Relaxed surfaces of Mn2GaNi3 (P63/mmc)

Miller indices refer to the conventional cell with roughly a = 4.8 Å, c = 7.7 Å. A slab's termination, or an adsorbate's site, needn't be the most stable one. Unless it was free, the lattice is the bulk crystal's, which may come from another functional.

A (10-13) slab with C added as an adsorbate (1 C, 16 Ga, 32 Mn and 48 Ni atoms, net moment 1 μB), relaxed in r2SCAN with the first 53 atoms held:
97
Lattice="9.6331 0 0 2.4083 14.5725 0 0 0 22.8301" pbc="T T F"
Ga 2.401 14.443 5.891
Ni 2.417 3.354 6.324
Ni 7.212 3.355 6.32
Ga 2.404 5.567 6.78
Ga 7.229 5.565 6.785
Mn 4.818 7.022 6.925
Mn 9.632 7.028 6.921
Ni 3.605 9.421 6.919
Ni 6.028 9.42 6.933
Ni 8.423 9.419 6.934
Ni 10.844 9.418 6.918
Mn 2.403 11.835 7.025
Ni 1.251 1.508 7.103
Ni 8.379 1.512 7.106
Mn 7.231 11.817 7.087
Ni 3.582 1.537 7.19
Ni 6.048 1.538 7.191
Mn 4.83 13.749 7.198
Mn 9.619 13.738 7.198
Mn 4.814 3.964 7.287
Mn 9.633 3.968 7.268
Ni 2.409 7.672 7.799
Ni 7.224 7.668 7.807
Ga 4.808 11.086 7.922
Ga 9.644 11.08 7.936
Ni 7.228 14.263 8.032
Ni 2.404 14.271 8.217
Mn 2.414 3.379 8.82
Mn 7.218 3.378 8.813
Ni 1.172 5.818 8.892
Ni 3.643 5.81 8.894
Ni 5.988 5.804 8.899
Ni 8.463 5.812 8.896
Ga 4.808 1.851 9.126
Ga 9.64 1.895 9.076
Mn 4.817 8.412 9.116
Mn 9.633 8.414 9.118
Mn 2.407 10.062 9.2
Mn 7.227 10.051 9.213
Ni 6.06 12.597 9.241
Ni 3.568 12.564 9.273
Ni 8.392 12.6 9.259
Ni 10.877 12.568 9.291
Mn 2.402 0.485 9.441
Mn 7.23 0.473 9.422
Ni 4.807 4.082 9.976
Ni 9.643 4.09 9.967
Ga 2.411 7.415 10.161
Ga 7.222 7.403 10.169
Ni 4.826 10.735 10.355
Ni 9.624 10.728 10.364
Mn 2.403 14.345 10.908
Mn 7.231 14.333 10.889
Ni 8.389 2.229 11.049
Ni 6.067 2.234 11.066
Ni 1.238 2.261 11.052
Ni 3.578 2.263 11.072
Mn 2.406 4.785 11.111
Mn 7.226 4.76 11.135
Mn 4.817 6.409 11.215
Mn 9.633 6.413 11.216
Ga 4.825 12.979 11.206
Ga 9.627 12.899 11.282
Ni 3.63 8.989 11.399
Ni 6.003 8.981 11.402
Ni 8.461 9.009 11.445
Ni 10.802 9.015 11.44
Mn 2.416 11.435 11.533
Mn 7.216 11.431 11.53
Ni 7.228 0.501 12.146
Ni 2.404 0.629 12.221
Ga 4.839 3.742 12.412
Ga 9.61 3.748 12.395
Ni 2.407 7.189 12.547
Ni 7.225 7.181 12.553
Mn 4.816 10.588 12.867
Mn 4.829 1.089 13.119
Mn 9.622 1.098 13.118
Mn 9.628 10.862 13.108
Mn 2.403 3.03 13.226
Ni 8.331 13.194 13.249
Ni 10.937 13.191 13.249
Ni 3.634 13.423 13.188
Ni 6.002 13.426 13.189
Mn 7.23 2.955 13.299
Ni 1.209 5.416 13.385
Ni 3.603 5.413 13.383
Ni 6.037 5.41 13.409
Ni 8.422 5.418 13.41
Mn 4.817 7.796 13.408
Mn 9.632 7.805 13.417
Ga 7.248 9.348 13.534
Ga 2.381 9.355 13.528
C 4.82 12.191 14.016
Ni 2.94 11.505 14.171
Ni 6.701 11.504 14.163
Ga 7.228 0.218 14.455

A (10-13) slab with O added as an adsorbate (16 Ga, 32 Mn, 48 Ni and 1 O atoms, net moment 0.5 μB), relaxed in r2SCAN with the first 53 atoms held:
97
Lattice="9.6331 0 0 2.4083 14.5725 0 0 0 22.8301" pbc="T T F"
Ga 2.401 14.443 5.891
Ni 2.417 3.354 6.324
Ni 7.212 3.355 6.32
Ga 2.404 5.567 6.78
Ga 7.229 5.565 6.785
Mn 4.818 7.022 6.925
Mn 9.632 7.028 6.921
Ni 3.605 9.421 6.919
Ni 6.028 9.42 6.933
Ni 8.423 9.419 6.934
Ni 10.844 9.418 6.918
Mn 2.403 11.835 7.025
Ni 1.251 1.508 7.103
Ni 8.379 1.512 7.106
Mn 7.231 11.817 7.087
Ni 3.582 1.537 7.19
Ni 6.048 1.538 7.191
Mn 4.83 13.749 7.198
Mn 9.619 13.738 7.198
Mn 4.814 3.964 7.287
Mn 9.633 3.968 7.268
Ni 2.409 7.672 7.799
Ni 7.224 7.668 7.807
Ga 4.808 11.086 7.922
Ga 9.644 11.08 7.936
Ni 7.228 14.263 8.032
Ni 2.404 14.271 8.217
Mn 2.414 3.379 8.82
Mn 7.218 3.378 8.813
Ni 1.172 5.818 8.892
Ni 3.643 5.81 8.894
Ni 5.988 5.804 8.899
Ni 8.463 5.812 8.896
Ga 4.808 1.851 9.126
Ga 9.64 1.895 9.076
Mn 4.817 8.412 9.116
Mn 9.633 8.414 9.118
Mn 2.407 10.062 9.2
Mn 7.227 10.051 9.213
Ni 6.06 12.597 9.241
Ni 3.568 12.564 9.273
Ni 8.392 12.6 9.259
Ni 10.877 12.568 9.291
Mn 2.402 0.485 9.441
Mn 7.23 0.473 9.422
Ni 4.807 4.082 9.976
Ni 9.643 4.09 9.967
Ga 2.411 7.415 10.161
Ga 7.222 7.403 10.169
Ni 4.826 10.735 10.355
Ni 9.624 10.728 10.364
Mn 2.403 14.345 10.908
Mn 7.231 14.333 10.889
Ni 8.393 2.249 11.039
Ni 1.244 2.232 11.091
Ni 3.57 2.233 11.107
Ni 6.064 2.252 11.056
Mn 2.407 4.752 11.107
Mn 7.226 4.764 11.116
Mn 4.809 6.415 11.224
Mn 9.639 6.415 11.223
Ga 4.825 12.969 11.202
Ga 9.625 12.923 11.256
Ni 3.643 9.004 11.438
Ni 5.99 9.013 11.439
Ni 8.459 9.006 11.442
Ni 10.803 8.994 11.439
Mn 2.415 11.441 11.517
Mn 7.218 11.443 11.511
Ni 7.233 0.55 12.114
Ni 2.402 0.557 12.3
Ga 4.827 3.78 12.366
Ga 9.621 3.788 12.352
Ni 2.408 7.121 12.522
Ni 7.224 7.173 12.526
Mn 4.821 10.853 13.047
Mn 4.805 1.08 13.127
Mn 9.644 1.092 13.127
Mn 9.63 10.849 13.065
Ni 3.581 13.275 13.131
Ni 6.053 13.283 13.134
Ni 8.381 13.318 13.227
Ni 10.887 13.309 13.225
Mn 7.227 3.002 13.297
Mn 2.401 2.924 13.361
Ni 6.038 5.418 13.386
Ni 8.41 5.421 13.391
Mn 4.813 7.778 13.413
Mn 9.634 7.773 13.417
Ga 2.402 9.249 13.54
Ni 1.176 5.385 13.566
Ni 3.636 5.382 13.565
Ga 7.225 9.258 13.563
Ni 2.417 11.46 14.011
Ni 7.218 11.472 14.009
Ga 7.23 0.383 14.437
O 2.403 4.427 14.516

A (10-13) slab (16 Ga, 32 Mn and 48 Ni atoms), relaxed in r2SCAN with the first 53 atoms held:
96
Lattice="9.6331 0 0 2.4083 14.5725 0 0 0 22.8301" pbc="T T F"
Ga 2.401 14.443 5.891
Ni 2.417 3.354 6.324
Ni 7.212 3.355 6.32
Ga 2.404 5.567 6.78
Ga 7.229 5.565 6.785
Mn 4.818 7.022 6.925
Mn 9.632 7.028 6.921
Ni 3.605 9.421 6.919
Ni 6.028 9.42 6.933
Ni 8.423 9.419 6.934
Ni 10.844 9.418 6.918
Mn 2.403 11.835 7.025
Ni 1.251 1.508 7.103
Ni 8.379 1.512 7.106
Mn 7.231 11.817 7.087
Ni 3.582 1.537 7.19
Ni 6.048 1.538 7.191
Mn 4.83 13.749 7.198
Mn 9.619 13.738 7.198
Mn 4.814 3.964 7.287
Mn 9.633 3.968 7.268
Ni 2.409 7.672 7.799
Ni 7.224 7.668 7.807
Ga 4.808 11.086 7.922
Ga 9.644 11.08 7.936
Ni 7.228 14.263 8.032
Ni 2.404 14.271 8.217
Mn 2.414 3.379 8.82
Mn 7.218 3.378 8.813
Ni 1.172 5.818 8.892
Ni 3.643 5.81 8.894
Ni 5.988 5.804 8.899
Ni 8.463 5.812 8.896
Ga 4.808 1.851 9.126
Ga 9.64 1.895 9.076
Mn 4.817 8.412 9.116
Mn 9.633 8.414 9.118
Mn 2.407 10.062 9.2
Mn 7.227 10.051 9.213
Ni 6.06 12.597 9.241
Ni 3.568 12.564 9.273
Ni 8.392 12.6 9.259
Ni 10.877 12.568 9.291
Mn 2.402 0.485 9.441
Mn 7.23 0.473 9.422
Ni 4.807 4.082 9.976
Ni 9.643 4.09 9.967
Ga 2.411 7.415 10.161
Ga 7.222 7.403 10.169
Ni 4.826 10.735 10.355
Ni 9.624 10.728 10.364
Mn 2.403 14.345 10.908
Mn 7.231 14.333 10.889
Ni 8.39 2.25 11.04
Ni 1.24 2.218 11.072
Ni 3.573 2.222 11.089
Ni 6.065 2.254 11.057
Mn 2.406 4.762 11.121
Mn 7.226 4.756 11.131
Mn 4.816 6.404 11.216
Mn 9.634 6.403 11.215
Ga 4.826 12.966 11.204
Ga 9.625 12.921 11.255
Ni 3.645 9.012 11.433
Ni 5.989 9.007 11.437
Ni 8.461 8.999 11.439
Ni 10.803 9.003 11.435
Mn 2.414 11.44 11.517
Mn 7.218 11.438 11.512
Ni 7.229 0.546 12.112
Ni 2.405 0.553 12.294
Ga 4.824 3.732 12.411
Ga 9.624 3.74 12.397
Ni 2.408 7.148 12.523
Ni 7.224 7.146 12.53
Mn 4.818 10.855 13.045
Mn 4.8 1.07 13.133
Mn 9.649 1.081 13.133
Mn 9.632 10.851 13.064
Ni 3.584 13.277 13.136
Ni 6.051 13.28 13.14
Mn 2.402 3 13.248
Ni 8.381 13.31 13.227
Ni 10.887 13.307 13.225
Mn 7.23 2.987 13.304
Ni 1.21 5.399 13.405
Ni 3.606 5.397 13.403
Ni 6.028 5.398 13.412
Ni 8.423 5.402 13.414
Mn 4.816 7.794 13.406
Mn 9.633 7.788 13.411
Ga 2.403 9.248 13.551
Ga 7.228 9.25 13.554
Ni 2.419 11.461 14.009
Ni 7.216 11.464 14.009
Ga 7.23 0.376 14.437
